Relaxed structures: P63/mmc Co(0001) on P6/mmm AlB2(0001)

4 cells of Co(0001) on 3 of AlB2(0001), with [2-1-10] along [1-100]; the film is strained by +4.9% and +4.9% in the plane and −5.4% along its normal. The learned potential PET-MAD placed the film on the substrate, for up to three pairs of terminations. DFT then relaxed up to 6 Å on each side of the interface, with the rest of the substrate held and the rest of the film rigid, and the same atoms of each slab alone.

The interface (Al12B24Co24), relaxed in r2SCAN+rVV10:
60
Lattice="0 5.1759 0 -4.4825 -2.588 0 0 0 35.84" pbc="T T F"
B -2.975 -1.714 6.548
B -4.47 -0.851 6.548
B -1.481 -0.851 6.548
B -4.469 0.874 6.548
B -1.481 0.874 6.548
B -2.975 1.737 6.548
Al -4.471 -2.578 8.053
Al -2.977 0.01 8.053
Al -1.482 2.598 8.053
B -4.474 -0.862 9.797
B -4.474 0.863 9.797
B -1.485 0.863 9.797
B -2.98 1.726 9.797
B -2.98 3.451 9.797
B -1.486 4.314 9.797
Al -2.988 0 11.397
Al 0 0 11.397
Al -1.494 2.588 11.397
B -2.988 -1.725 13.029
B -1.494 -0.863 13.029
B -1.494 0.863 13.029
B -2.988 1.725 13.029
B 0 1.725 13.029
B 0 3.451 13.029
Al -2.988 -0.008 14.647
Al -0.004 0.002 14.647
Al -1.493 2.585 14.648
B -2.983 1.719 16.239
B -0.005 3.442 16.244
B -2.991 -1.727 16.257
B -4.481 -0.877 16.26
B -1.49 0.852 16.259
B -1.496 4.309 16.256
Al -3.024 0.074 17.925
Al -4.393 2.452 17.936
Al -1.508 2.575 17.934
Co -2.541 -0.935 19.947
Co -2.697 1.786 19.878
Co -0.288 3.154 19.89
Co -0.491 0.658 19.999
Co -3.326 0.478 21.81
Co -1.167 1.925 21.84
Co -3.406 3.091 21.844
Co -1.096 4.43 21.85
Co -2.621 -0.797 23.821
Co -0.391 0.52 23.826
Co -2.628 1.79 23.821
Co -0.365 3.096 23.824
Co -3.365 0.521 25.745
Co -1.123 1.815 25.745
Co -3.365 3.108 25.745
Co -1.123 4.402 25.745
Co -2.618 -0.773 27.637
Co -0.377 0.521 27.637
Co -2.618 1.815 27.637
Co -0.377 3.108 27.637
Co -3.365 0.521 29.53
Co -1.123 1.815 29.53
Co -3.365 3.108 29.53
Co -1.123 4.402 29.53

The strained slab of P63/mmc Co(0001) alone (Co24), relaxed in r2SCAN+rVV10:
24
Lattice="0 5.1759 0 -4.4825 -2.588 0 0 0 23.04" pbc="T T F"
Co -2.614 -0.794 6.702
Co -0.373 0.5 6.702
Co -2.614 1.794 6.702
Co -0.373 3.088 6.702
Co -3.367 0.49 8.558
Co -1.126 1.784 8.558
Co -3.367 3.078 8.558
Co -1.126 4.372 8.558
Co -2.608 -0.783 10.551
Co -0.367 0.511 10.551
Co -2.608 1.805 10.551
Co -0.367 3.099 10.551
Co -3.357 0.507 12.466
Co -1.116 1.801 12.466
Co -3.357 3.095 12.466
Co -1.116 4.389 12.466
Co -2.61 -0.787 14.359
Co -0.369 0.507 14.359
Co -2.61 1.801 14.359
Co -0.369 3.095 14.359
Co -3.357 0.507 16.252
Co -1.116 1.801 16.252
Co -3.357 3.095 16.252
Co -1.116 4.389 16.252

The interface (Al12B24Co24), relaxed in r2SCAN+rVV10:
60
Lattice="0 5.1759 0 -4.4825 -2.588 0 0 0 35.84" pbc="T T F"
Al -4.478 -2.579 6.618
Al -2.984 0.009 6.618
Al -1.49 2.597 6.618
B -4.478 -0.859 8.4
B -1.489 -0.859 8.4
B -4.476 0.866 8.399
B -1.488 0.866 8.399
B -2.983 1.729 8.4
B -2.982 3.454 8.399
Al -2.99 0.004 9.989
Al -0.001 0.004 9.989
Al -1.496 2.592 9.989
B -2.988 -1.725 11.614
B -1.494 -0.863 11.614
B -1.494 0.863 11.614
B -2.988 1.725 11.614
B 0 1.725 11.614
B 0 3.451 11.614
Al -2.988 0 13.246
Al 0 0 13.246
Al -1.494 2.588 13.246
B -1.495 -0.861 14.845
B -1.497 0.864 14.844
B -2.989 1.726 14.845
B -0.001 1.726 14.848
B -0.002 3.453 14.843
B -2.991 -1.724 14.851
Al -2.986 0.038 16.524
Al -1.458 2.571 16.521
Al -0.028 5.157 16.524
B -2.982 3.45 17.813
B -4.44 -0.878 18.004
B -2.989 1.77 18.016
B -1.526 4.288 18.017
B -4.475 0.861 18.078
B -1.486 0.862 18.08
Co -2.976 0.827 19.85
Co -0.765 2.155 19.844
Co -2.964 3.446 19.794
Co -0.703 4.763 19.845
Co -3.724 -0.462 21.732
Co -3.671 2.173 21.737
Co -1.489 3.489 21.732
Co -1.469 0.873 21.761
Co -2.976 0.851 23.692
Co -0.726 2.172 23.69
Co -2.961 3.451 23.691
Co -0.711 4.743 23.692
Co -3.705 -0.42 25.623
Co -1.463 0.874 25.623
Co -3.705 2.168 25.623
Co -1.463 3.462 25.623
Co -2.957 0.874 27.516
Co -0.716 2.168 27.516
Co -2.957 3.462 27.516
Co -0.716 4.756 27.516
Co -3.705 -0.42 29.408
Co -1.463 0.874 29.408
Co -3.705 2.168 29.408
Co -1.463 3.462 29.408
